Relaxed structures from a DFT study of the MnP-type NiSi(010) / one sheet of h-BN / MnP-type NiSi(010) junction

They can include metastable forms and reference structures, such as a clean host or a free molecule. Learned potentials proposed many of the starting structures, and made any amorphous part.

The stack (B16N16Ni86Si86), relaxed in r2SCAN+rVV10 under constraints:
204
Lattice="5.0502 0 0 0 16.9871 0 0 0 41" pbc="T T F"
Si 0.945 1.301 6.5
Ni 2.602 2.84 6.5
Ni 0.077 3.515 6.5
Si 3.47 5.054 6.5
Si 0.945 6.963 6.5
Ni 2.602 8.502 6.5
Ni 0.077 9.177 6.5
Si 3.47 10.716 6.5
Si 0.945 12.626 6.5
Ni 2.602 14.164 6.5
Ni 0.077 14.84 6.5
Si 3.47 16.378 6.5
Ni 0 0.008 8.162
Ni 2.525 0.684 8.162
Si 4.182 2.222 8.162
Si 1.657 4.132 8.162
Ni 0 5.671 8.162
Ni 2.525 6.346 8.162
Si 4.182 7.885 8.162
Si 1.657 9.794 8.162
Ni 0 11.333 8.162
Ni 2.525 12.008 8.162
Si 4.182 13.547 8.162
Si 1.657 15.457 8.162
Si 0.945 1.301 9.823
Ni 2.602 2.84 9.823
Ni 0.077 3.515 9.823
Si 3.47 5.054 9.823
Si 0.945 6.963 9.823
Ni 2.602 8.502 9.823
Ni 0.077 9.177 9.823
Si 3.47 10.716 9.823
Si 0.945 12.626 9.823
Ni 2.602 14.164 9.823
Ni 0.077 14.84 9.823
Si 3.47 16.378 9.823
Si 1.632 15.443 11.447
Ni 5.049 0.027 11.461
Ni 2.522 0.694 11.451
Si 4.137 2.293 11.502
Si 1.661 4.147 11.513
Ni 5.041 5.672 11.505
Ni 2.515 6.354 11.482
Si 4.191 7.87 11.496
Si 1.667 9.792 11.497
Ni 0.004 11.311 11.476
Ni 2.516 11.984 11.508
Si 4.193 13.495 11.452
Si 0.939 1.422 13.019
Si 3.453 16.261 12.981
Ni 2.602 14.108 13.079
Ni 0.08 14.787 13.077
Ni 2.595 2.916 13.202
Ni 0.078 3.575 13.183
Si 3.43 5.086 13.194
Si 1.016 6.865 13.249
Ni 2.595 8.53 13.152
Ni 0.093 9.12 13.154
Si 3.578 10.753 13.2
Si 0.895 12.604 13.19
Ni 2.509 0.623 14.446
Ni 5.042 16.972 14.448
Si 4.192 2.106 14.663
Si 4.123 7.756 14.724
Si 1.676 15.48 14.655
Si 1.672 9.92 14.79
Ni 2.556 12.048 14.754
Ni 4.996 5.614 14.889
Si 4.011 13.812 14.907
Ni 2.497 6.08 15.054
Ni 0.053 11.605 15.057
Si 1.322 3.851 15.267
Ni 0.098 9.193 16.104
Ni 2.586 2.304 16.3
Ni 2.662 8.453 16.323
Si 1.285 13.255 16.326
Ni 0.046 15.206 16.288
Si 0.892 7.106 16.449
Si 3.478 10.639 16.377
Si 1.3 0.32 16.508
Si 3.831 0.259 16.499
Si 3.725 4.248 16.481
Ni 0.041 2.315 16.696
Ni 2.556 15.271 16.71
Ni 3.598 12.853 16.919
Si 3.763 6.495 17.124
N 3.714 12.831 19.08
B 2.443 12.115 19.28
B 4.982 12.116 19.294
N 1.186 12.835 19.269
B 1.184 14.273 19.349
B 3.719 14.284 19.27
N 2.452 14.977 19.4
N 4.975 14.972 19.449
N 2.451 10.716 19.581
N 4.974 10.714 19.571
B 2.448 16.398 19.657
B 4.976 16.392 19.673
N 1.186 0.108 19.76
N 3.711 0.107 19.78
B 1.187 10.028 19.761
B 3.713 10.026 19.757
B 1.188 1.541 19.854
B 3.71 1.543 19.857
N 2.448 2.251 19.911
N 4.974 2.253 19.883
B 2.451 3.668 20.121
B 4.969 3.669 20.122
N 1.187 8.634 20.108
N 3.714 8.637 20.123
N 3.71 4.375 20.224
B 2.45 7.942 20.23
N 1.183 4.369 20.268
B 4.975 7.955 20.304
B 3.702 5.792 20.419
N 2.45 6.514 20.402
B 1.194 5.794 20.457
N 4.972 6.518 20.587
Si 4.919 12.857 22.549
Ni 0.048 6.505 22.741
Ni 3.59 0.05 22.976
Ni 1.069 4.08 22.978
Si 2.328 2.042 23.166
Si 4.848 2.103 23.172
Si 2.739 12.25 23.224
Si 4.955 15.104 23.19
Si 2.349 6.094 23.349
Si 0.153 8.718 23.295
Ni 1.044 0.06 23.373
Ni 3.579 4.14 23.386
Ni 0.97 10.903 23.355
Ni 3.533 10.163 23.569
Si 2.309 15.502 24.405
Ni 3.58 7.743 24.61
Ni 1.135 13.274 24.619
Si 4.681 5.533 24.753
Ni 3.686 13.739 24.784
Ni 1.075 7.305 24.913
Si 1.963 9.431 24.882
Si 4.489 0.258 25.009
Si 1.956 3.871 25.023
Si 4.558 11.598 24.951
Ni 1.122 1.742 25.229
Ni 3.64 2.379 25.226
Si 2.615 12.489 26.424
Si 2.737 6.75 26.48
Si 0.052 8.598 26.469
Ni 3.538 10.234 26.52
Ni 1.036 10.821 26.518
Si 0.201 14.267 26.479
Ni 3.553 15.778 26.49
Ni 1.036 16.436 26.47
Ni 3.553 4.568 26.592
Ni 1.03 5.247 26.593
Si 2.692 0.943 26.654
Si 0.178 3.093 26.693
Si 4.545 0.073 28.17
Ni 1.109 1.673 28.221
Ni 3.633 2.339 28.211
Si 2.001 3.913 28.225
Si 4.489 5.858 28.219
Ni 1.115 7.369 28.164
Ni 3.628 8.042 28.195
Si 1.964 9.561 28.175
Si 4.491 11.484 28.177
Ni 1.117 12.999 28.191
Ni 3.64 13.682 28.168
Si 1.971 15.207 28.16
Si 2.686 1.066 29.849
Si 0.161 2.975 29.849
Ni 3.554 4.514 29.849
Ni 1.029 5.189 29.849
Si 2.686 6.728 29.849
Si 0.161 8.638 29.849
Ni 3.554 10.176 29.849
Ni 1.029 10.852 29.849
Si 2.686 12.39 29.849
Si 0.161 14.3 29.849
Ni 3.554 15.839 29.849
Ni 1.029 16.514 29.849
Si 4.499 0.144 31.511
Ni 1.106 1.683 31.511
Ni 3.631 2.358 31.511
Si 1.974 3.897 31.511
Si 4.499 5.806 31.511
Ni 1.106 7.345 31.511
Ni 3.631 8.021 31.511
Si 1.974 9.559 31.511
Si 4.499 11.469 31.511
Ni 1.106 13.008 31.511
Ni 3.631 13.683 31.511
Si 1.974 15.222 31.511
Si 2.686 1.066 33.172
Si 0.161 2.975 33.172
Ni 3.554 4.514 33.172
Ni 1.029 5.189 33.172
Si 2.686 6.728 33.172
Si 0.161 8.638 33.172
Ni 3.554 10.176 33.172
Ni 1.029 10.852 33.172
Si 2.686 12.39 33.172
Si 0.161 14.3 33.172
Ni 3.554 15.839 33.172
Ni 1.029 16.514 33.172

The stack (B16N16Ni86Si86), relaxed in r2SCAN+rVV10 under constraints:
204
Lattice="5.0502 0 0 0 16.9871 0 0 0 41" pbc="T T F"
Si 0.945 1.301 6.5
Ni 2.602 2.84 6.5
Ni 0.077 3.515 6.5
Si 3.47 5.054 6.5
Si 0.945 6.963 6.5
Ni 2.602 8.502 6.5
Ni 0.077 9.177 6.5
Si 3.47 10.716 6.5
Si 0.945 12.626 6.5
Ni 2.602 14.164 6.5
Ni 0.077 14.84 6.5
Si 3.47 16.378 6.5
Ni 0 0.008 8.162
Ni 2.525 0.684 8.162
Si 4.182 2.222 8.162
Si 1.657 4.132 8.162
Ni 0 5.671 8.162
Ni 2.525 6.346 8.162
Si 4.182 7.885 8.162
Si 1.657 9.794 8.162
Ni 0 11.333 8.162
Ni 2.525 12.008 8.162
Si 4.182 13.547 8.162
Si 1.657 15.457 8.162
Si 0.945 1.301 9.823
Ni 2.602 2.84 9.823
Ni 0.077 3.515 9.823
Si 3.47 5.054 9.823
Si 0.945 6.963 9.823
Ni 2.602 8.502 9.823
Ni 0.077 9.177 9.823
Si 3.47 10.716 9.823
Si 0.945 12.626 9.823
Ni 2.602 14.164 9.823
Ni 0.077 14.84 9.823
Si 3.47 16.378 9.823
Si 1.63 15.438 11.449
Ni 0 0.026 11.464
Ni 2.523 0.692 11.453
Si 4.135 2.294 11.501
Si 1.661 4.149 11.512
Ni 5.041 5.673 11.506
Ni 2.515 6.356 11.479
Si 4.193 7.87 11.496
Si 1.665 9.793 11.496
Ni 0.003 11.311 11.476
Ni 2.517 11.986 11.508
Si 4.194 13.498 11.455
Si 0.939 1.429 13.012
Si 3.455 16.254 12.978
Ni 2.594 8.531 13.147
Ni 2.601 14.105 13.084
Ni 0.083 14.783 13.088
Ni 2.596 2.919 13.201
Ni 0.078 3.577 13.18
Si 3.428 5.088 13.193
Ni 0.091 9.117 13.158
Si 3.576 10.752 13.199
Si 0.896 12.599 13.19
Si 1.02 6.861 13.251
Ni 2.511 0.628 14.43
Ni 5.048 16.974 14.435
Si 4.195 2.108 14.66
Si 4.114 7.75 14.722
Si 1.692 15.485 14.666
Si 1.672 9.913 14.791
Ni 2.554 12.042 14.761
Ni 4.993 5.61 14.886
Si 4.004 13.806 14.908
Ni 2.493 6.068 15.061
Ni 0.052 11.596 15.054
Si 1.32 3.848 15.269
Ni 0.096 9.184 16.1
Ni 2.585 2.297 16.295
Ni 2.657 8.445 16.325
Si 1.279 13.257 16.313
Ni 0.044 15.207 16.269
Si 0.883 7.096 16.449
Si 3.481 10.63 16.375
Si 1.297 0.323 16.497
Si 3.827 0.253 16.479
Si 3.717 4.244 16.485
Ni 0.038 2.315 16.695
Ni 2.548 15.269 16.738
Ni 3.602 12.849 16.92
Si 3.752 6.491 17.131
N 3.744 12.848 19.064
N 1.214 12.852 19.233
B 2.47 13.573 19.164
B 5.013 13.574 19.225
B 3.742 11.411 19.348
N 2.481 15.007 19.314
B 1.216 11.425 19.417
N 5.004 14.987 19.446
N 2.479 10.732 19.539
N 5.004 10.731 19.534
B 1.215 15.698 19.519
B 3.747 15.703 19.5
N 3.745 0.131 19.725
N 1.22 0.126 19.765
B 2.484 0.838 19.798
B 5.006 0.838 19.785
N 2.484 2.27 19.911
N 5.01 2.277 19.86
B 2.482 9.342 19.897
B 5.006 9.339 19.891
B 1.225 2.977 19.976
B 3.745 2.966 20.017
N 1.22 8.655 20.081
N 3.744 8.652 20.071
N 1.224 4.4 20.186
N 3.748 4.382 20.315
B 5.016 5.095 20.32
B 2.478 5.083 20.405
N 5.012 6.533 20.397
B 1.214 7.254 20.365
B 3.754 7.252 20.374
N 2.483 6.538 20.572
Si 2.477 12.893 22.497
Ni 2.611 6.529 22.723
Ni 1.141 0.081 22.937
Ni 3.688 4.114 22.877
Si 2.404 2.145 23.15
Si 4.936 2.075 23.129
Si 2.513 15.139 23.145
Si 0.296 12.283 23.18
Ni 3.644 0.099 23.333
Si 4.948 6.129 23.314
Si 2.75 8.747 23.256
Ni 3.572 10.935 23.298
Ni 1.141 4.183 23.358
Ni 1.084 10.195 23.53
Si 4.909 15.535 24.362
Ni 1.126 7.791 24.582
Ni 3.737 13.313 24.569
Si 2.213 5.585 24.736
Ni 1.237 13.772 24.742
Si 4.555 9.472 24.839
Ni 3.676 7.339 24.875
Si 2.117 11.631 24.905
Si 2.036 0.289 24.97
Si 4.538 3.901 24.958
Ni 3.72 1.768 25.196
Ni 1.181 2.41 25.192
Si 0.283 6.781 26.443
Si 2.655 8.632 26.433
Si 0.161 12.521 26.378
Si 2.802 14.295 26.436
Ni 1.102 15.805 26.449
Ni 3.634 16.464 26.429
Ni 1.095 4.597 26.547
Ni 3.628 5.275 26.547
Ni 1.088 10.264 26.47
Ni 3.635 10.853 26.485
Si 0.241 0.967 26.616
Si 2.775 3.127 26.65
Si 2.094 0.101 28.129
Ni 3.713 7.396 28.123
Si 4.566 9.589 28.134
Si 2.036 11.512 28.134
Ni 1.188 13.709 28.124
Si 4.569 15.234 28.118
Ni 3.706 1.703 28.177
Ni 1.18 2.368 28.166
Si 4.598 3.942 28.182
Si 2.036 5.884 28.176
Ni 1.177 8.07 28.155
Ni 3.715 13.027 28.151
Si 0.234 1.094 29.807
Si 2.759 3.003 29.807
Ni 1.102 4.542 29.807
Ni 3.627 5.217 29.807
Si 0.234 6.756 29.807
Si 2.759 8.666 29.807
Ni 1.102 10.205 29.807
Ni 3.627 10.88 29.807
Si 0.234 12.419 29.807
Si 2.759 14.328 29.807
Ni 1.102 15.867 29.807
Ni 3.627 16.542 29.807
Si 2.047 0.172 31.469
Ni 3.704 1.711 31.469
Ni 1.179 2.386 31.469
Si 4.572 3.925 31.469
Si 2.047 5.835 31.469
Ni 3.704 7.373 31.469
Ni 1.179 8.049 31.469
Si 4.572 9.587 31.469
Si 2.047 11.497 31.469
Ni 3.704 13.036 31.469
Ni 1.179 13.711 31.469
Si 4.572 15.25 31.469
Si 0.234 1.094 33.13
Si 2.759 3.003 33.13
Ni 1.102 4.542 33.13
Ni 3.627 5.217 33.13
Si 0.234 6.756 33.13
Si 2.759 8.666 33.13
Ni 1.102 10.205 33.13
Ni 3.627 10.88 33.13
Si 0.234 12.419 33.13
Si 2.759 14.328 33.13
Ni 1.102 15.867 33.13
Ni 3.627 16.542 33.13

The stack (B16N16Ni86Si86), relaxed in r2SCAN+rVV10 under constraints:
204
Lattice="5.0502 0 0 0 16.9871 0 0 0 41" pbc="T T F"
Si 0.945 1.301 6.5
Ni 2.602 2.84 6.5
Ni 0.077 3.515 6.5
Si 3.47 5.054 6.5
Si 0.945 6.963 6.5
Ni 2.602 8.502 6.5
Ni 0.077 9.177 6.5
Si 3.47 10.716 6.5
Si 0.945 12.626 6.5
Ni 2.602 14.164 6.5
Ni 0.077 14.84 6.5
Si 3.47 16.378 6.5
Ni 0 0.008 8.162
Ni 2.525 0.684 8.162
Si 4.182 2.222 8.162
Si 1.657 4.132 8.162
Ni 0 5.671 8.162
Ni 2.525 6.346 8.162
Si 4.182 7.885 8.162
Si 1.657 9.794 8.162
Ni 0 11.333 8.162
Ni 2.525 12.008 8.162
Si 4.182 13.547 8.162
Si 1.657 15.457 8.162
Si 0.945 1.301 9.823
Ni 2.602 2.84 9.823
Ni 0.077 3.515 9.823
Si 3.47 5.054 9.823
Si 0.945 6.963 9.823
Ni 2.602 8.502 9.823
Ni 0.077 9.177 9.823
Si 3.47 10.716 9.823
Si 0.945 12.626 9.823
Ni 2.602 14.164 9.823
Ni 0.077 14.84 9.823
Si 3.47 16.378 9.823
Ni 5.049 0.025 11.462
Ni 2.522 0.691 11.454
Si 4.137 2.291 11.499
Si 1.659 4.148 11.508
Ni 5.041 5.671 11.502
Ni 2.514 6.353 11.48
Si 4.191 7.867 11.493
Si 1.665 9.795 11.495
Ni 0.003 11.314 11.475
Ni 2.517 11.988 11.509
Si 4.192 13.504 11.459
Si 1.632 15.439 11.452
Si 0.935 1.422 13.016
Si 3.454 16.261 12.988
Ni 2.594 8.528 13.145
Ni 2.6 14.113 13.093
Ni 0.084 14.79 13.093
Ni 2.593 2.915 13.194
Ni 0.077 3.575 13.178
Si 3.428 5.082 13.19
Si 1.017 6.859 13.248
Ni 0.092 9.116 13.151
Si 3.576 10.75 13.195
Si 0.894 12.605 13.187
Ni 2.506 0.631 14.442
Ni 5.046 16.977 14.454
Si 4.185 2.111 14.655
Si 4.12 7.746 14.712
Si 1.694 15.486 14.692
Si 1.671 9.915 14.783
Ni 2.551 12.043 14.75
Ni 4.994 5.604 14.885
Si 4.014 13.794 14.901
Ni 2.494 6.069 15.054
Ni 0.05 11.597 15.051
Si 1.333 3.847 15.261
Ni 0.094 9.188 16.088
Ni 2.587 2.296 16.309
Ni 2.661 8.444 16.31
Si 1.279 13.253 16.309
Ni 0.027 15.196 16.278
Si 0.887 7.102 16.435
Si 3.476 10.634 16.37
Si 1.293 0.322 16.518
Si 3.82 0.251 16.49
Si 3.732 4.23 16.504
Ni 0.044 2.309 16.678
Ni 2.524 15.274 16.792
Ni 3.585 12.853 16.914
Si 3.77 6.48 17.108
N 3.698 12.845 19.075
B 3.705 14.305 19.18
B 2.426 12.132 19.276
B 4.968 12.131 19.285
N 1.17 12.853 19.256
B 1.167 14.293 19.278
N 2.435 15.012 19.259
N 4.959 14.996 19.381
N 4.958 10.724 19.541
N 2.435 10.727 19.562
B 2.435 16.424 19.598
B 4.959 16.413 19.638
B 1.171 10.027 19.694
B 3.698 10.022 19.681
N 1.172 0.119 19.775
N 3.696 0.123 19.765
B 3.696 1.533 20.039
N 1.171 8.616 19.966
N 3.697 8.613 19.956
B 1.173 1.529 20.052
B 2.433 7.919 20.093
B 4.959 7.931 20.134
N 2.433 2.23 20.192
N 4.96 2.234 20.17
B 2.441 3.638 20.448
N 2.433 6.502 20.35
B 4.95 3.638 20.457
N 3.694 4.36 20.477
B 3.69 5.8 20.453
N 4.958 6.519 20.474
B 1.178 5.812 20.552
N 1.172 4.352 20.657
Si 1.222 14.986 22.624
Ni 1.051 4.371 22.82
Ni 5.032 6.79 22.94
Ni 2.548 10.814 23.053
Si 1.275 8.758 23.24
Si 3.798 8.827 23.211
Si 1.186 12.735 23.227
Si 3.39 15.609 23.298
Si 0.93 2.153 23.364
Si 3.785 4.772 23.422
Ni 2.533 6.715 23.45
Ni 0.04 10.802 23.421
Ni 0.114 16.951 23.423
Ni 2.597 0.707 23.645
Si 3.836 12.352 24.47
Ni 2.554 3.115 24.683
Ni 4.997 14.574 24.677
Si 1.468 5.316 24.831
Ni 2.446 14.11 24.847
Si 4.175 1.435 24.949
Ni 0.005 3.564 24.981
Si 4.197 7.005 25.039
Si 1.572 16.252 25.021
Si 1.637 10.617 25.076
Ni 2.499 8.496 25.276
Ni 5.008 9.137 25.288
Si 1.028 2.27 26.537
Si 3.397 4.126 26.545
Ni 0.044 11.421 26.538
Si 0.879 13.589 26.542
Si 3.52 15.366 26.484
Ni 0.046 0.048 26.588
Ni 2.594 0.637 26.581
Ni 0.052 5.634 26.639
Ni 2.587 6.31 26.64
Ni 2.579 12.082 26.553
Si 0.907 7.782 26.743
Si 3.437 9.928 26.715
Si 4.167 1.316 28.237
Ni 5.019 3.51 28.223
Si 1.589 10.799 28.233
Si 4.161 12.655 28.223
Ni 2.492 14.179 28.23
Si 1.643 16.375 28.239
Ni 2.505 2.835 28.258
Si 1.643 5.025 28.273
Si 4.134 6.961 28.28
Ni 2.5 8.533 28.27
Ni 5.024 9.199 28.278
Ni 5.015 14.861 28.252
Ni 0.053 0.023 29.909
Ni 2.578 0.698 29.909
Si 0.921 2.237 29.909
Si 3.446 4.147 29.909
Ni 0.053 5.686 29.909
Ni 2.578 6.361 29.909
Si 0.921 7.9 29.909
Si 3.446 9.809 29.909
Ni 0.053 11.348 29.909
Ni 2.578 12.023 29.909
Si 0.921 13.562 29.909
Si 3.446 15.472 29.909
Si 4.158 1.316 31.571
Ni 2.501 2.854 31.571
Ni 5.027 3.53 31.571
Si 1.633 5.068 31.571
Si 4.158 6.978 31.571
Ni 2.501 8.517 31.571
Ni 5.027 9.192 31.571
Si 1.633 10.731 31.571
Si 4.158 12.64 31.571
Ni 2.501 14.179 31.571
Ni 5.027 14.854 31.571
Si 1.633 16.393 31.571
Ni 0.053 0.023 33.232
Ni 2.578 0.698 33.232
Si 0.921 2.237 33.232
Si 3.446 4.147 33.232
Ni 0.053 5.686 33.232
Ni 2.578 6.361 33.232
Si 0.921 7.9 33.232
Si 3.446 9.809 33.232
Ni 0.053 11.348 33.232
Ni 2.578 12.023 33.232
Si 0.921 13.562 33.232
Si 3.446 15.472 33.232

The stack (B16N16Ni85Si85), relaxed in r2SCAN+rVV10 under constraints:
202
Lattice="5.0502 0 0 0 16.9871 0 0 0 41" pbc="T T F"
Si 0.945 1.301 6.5
Ni 2.602 2.84 6.5
Ni 0.077 3.515 6.5
Si 3.47 5.054 6.5
Si 0.945 6.963 6.5
Ni 2.602 8.502 6.5
Ni 0.077 9.177 6.5
Si 3.47 10.716 6.5
Si 0.945 12.626 6.5
Ni 2.602 14.164 6.5
Ni 0.077 14.84 6.5
Si 3.47 16.378 6.5
Ni 0 0.008 8.162
Ni 2.525 0.684 8.162
Si 4.182 2.222 8.162
Si 1.657 4.132 8.162
Ni 0 5.671 8.162
Ni 2.525 6.346 8.162
Si 4.182 7.885 8.162
Si 1.657 9.794 8.162
Ni 0 11.333 8.162
Ni 2.525 12.008 8.162
Si 4.182 13.547 8.162
Si 1.657 15.457 8.162
Si 0.945 1.301 9.823
Ni 2.602 2.84 9.823
Ni 0.077 3.515 9.823
Si 3.47 5.054 9.823
Si 0.945 6.963 9.823
Ni 2.602 8.502 9.823
Ni 0.077 9.177 9.823
Si 3.47 10.716 9.823
Si 0.945 12.626 9.823
Ni 2.602 14.164 9.823
Ni 0.077 14.84 9.823
Si 3.47 16.378 9.823
Ni 0.005 0.01 11.452
Ni 2.529 0.67 11.453
Si 4.146 2.264 11.475
Si 1.663 4.158 11.478
Ni 5.043 5.676 11.503
Ni 2.519 6.362 11.468
Si 4.183 7.878 11.495
Si 1.654 9.798 11.499
Ni 5.045 11.322 11.463
Ni 2.524 12.009 11.503
Si 4.193 13.547 11.511
Si 1.61 15.398 11.502
Si 0.945 1.421 12.99
Si 3.486 16.264 13.012
Ni 2.605 2.904 13.136
Ni 0.09 3.568 13.123
Si 0.908 12.596 13.149
Si 3.426 5.067 13.158
Si 1.046 6.871 13.215
Ni 2.589 8.55 13.153
Ni 0.06 9.105 13.167
Si 3.554 10.773 13.191
Ni 2.614 14.116 13.159
Ni 0.088 14.761 13.233
Ni 2.528 0.689 14.445
Ni 0.013 0.05 14.464
Si 4.21 2.141 14.628
Si 4.118 7.641 14.712
Si 1.587 9.977 14.717
Si 1.735 15.587 14.683
Ni 0.01 5.562 14.797
Ni 2.529 12.063 14.787
Ni 2.544 5.987 15.048
Ni 0.014 11.62 15.01
Si 1.366 3.802 15.189
Si 3.814 13.842 15.235
Ni 2.586 8.5 16.023
Ni 0.064 9.102 16.044
Si 1.252 13.409 16.078
Si 3.84 4.243 16.219
Si 3.47 10.552 16.205
Ni 2.634 2.34 16.329
Si 0.943 7.049 16.251
Ni 0.088 15.316 16.252
Si 3.865 0.306 16.53
Si 1.355 0.356 16.568
Ni 0.1 2.309 16.648
Ni 2.596 15.304 16.758
B 2.69 12.008 19.142
N 1.423 12.716 19.095
N 3.95 12.716 19.085
B 0.16 12.005 19.159
B 1.415 14.148 19.203
B 3.954 14.145 19.188
N 2.684 14.865 19.221
N 0.165 10.584 19.316
N 2.69 10.58 19.268
B 1.427 9.875 19.366
B 3.954 9.877 19.378
N 0.159 14.842 19.363
B 0.167 7.743 19.518
B 2.69 7.743 19.521
N 1.429 8.449 19.486
N 3.954 8.45 19.515
N 0.165 6.305 19.568
N 2.69 6.308 19.592
B 1.429 5.612 19.694
B 3.951 5.607 19.679
B 0.159 16.234 19.691
B 2.684 16.244 19.651
N 1.427 4.193 19.95
N 3.95 4.187 19.901
N 1.423 16.922 19.862
N 3.944 16.921 19.866
B 0.159 3.491 20.006
B 1.416 1.342 20.126
B 3.954 1.342 20.114
N 0.158 2.058 20.115
B 2.692 3.503 20.087
N 2.687 2.057 20.307
Si 2.734 12.728 22.318
Ni 2.569 2.095 22.485
Ni 1.533 4.512 22.711
Ni 4.062 8.541 22.716
Si 0.273 6.545 22.885
Si 2.803 6.49 22.894
Si 2.697 10.477 22.939
Si 4.912 13.334 22.984
Si 2.447 16.871 23.039
Si 0.259 2.498 23.071
Ni 4.069 4.448 23.104
Ni 1.555 8.534 23.108
Ni 1.631 14.684 23.101
Ni 4.115 15.423 23.317
Si 0.291 10.077 24.151
Ni 4.074 0.858 24.348
Ni 1.465 12.311 24.377
Si 2.98 3.064 24.498
Ni 3.964 11.838 24.54
Si 0.638 16.155 24.627
Ni 1.527 1.294 24.659
Si 3.158 8.33 24.747
Si 3.093 13.985 24.702
Si 0.637 4.715 24.756
Ni 4.007 6.209 24.948
Ni 1.474 6.844 24.951
Si 4.913 1.847 26.222
Ni 1.562 9.136 26.212
Ni 4.096 9.793 26.234
Si 2.398 11.304 26.228
Si 5.034 13.095 26.174
Si 2.55 16.985 26.211
Ni 1.571 3.35 26.333
Ni 4.096 4.03 26.339
Ni 1.563 14.76 26.264
Ni 4.113 15.348 26.27
Si 2.421 5.506 26.427
Si 4.958 7.636 26.388
Ni 4.022 0.552 27.938
Ni 1.485 1.225 27.905
Si 3.107 8.514 27.913
Si 0.629 10.368 27.902
Ni 4.01 11.895 27.912
Ni 1.483 12.578 27.936
Si 3.158 14.094 27.922
Si 0.637 16.022 27.92
Si 3.16 2.736 27.962
Si 0.603 4.682 27.967
Ni 4.017 6.251 27.957
Ni 1.49 6.919 27.965
Si 4.964 1.864 29.592
Ni 1.571 3.403 29.592
Ni 4.096 4.078 29.592
Si 2.439 5.617 29.592
Si 4.964 7.526 29.592
Ni 1.571 9.065 29.592
Ni 4.096 9.74 29.592
Si 2.439 11.279 29.592
Si 4.964 13.189 29.592
Ni 1.571 14.727 29.592
Ni 4.096 15.403 29.592
Si 2.439 16.941 29.592
Ni 4.019 0.571 31.254
Ni 1.494 1.247 31.254
Si 3.151 2.785 31.254
Si 0.626 4.695 31.254
Ni 4.019 6.234 31.254
Ni 1.494 6.909 31.254
Si 3.151 8.448 31.254
Si 0.626 10.357 31.254
Ni 4.019 11.896 31.254
Ni 1.494 12.571 31.254
Si 3.151 14.11 31.254
Si 0.626 16.02 31.254
Si 4.964 1.864 32.915
Ni 1.571 3.403 32.915
Ni 4.096 4.078 32.915
Si 2.439 5.617 32.915
Si 4.964 7.526 32.915
Ni 1.571 9.065 32.915
Ni 4.096 9.74 32.915
Si 2.439 11.279 32.915
Si 4.964 13.189 32.915
Ni 1.571 14.727 32.915
Ni 4.096 15.403 32.915
Si 2.439 16.941 32.915
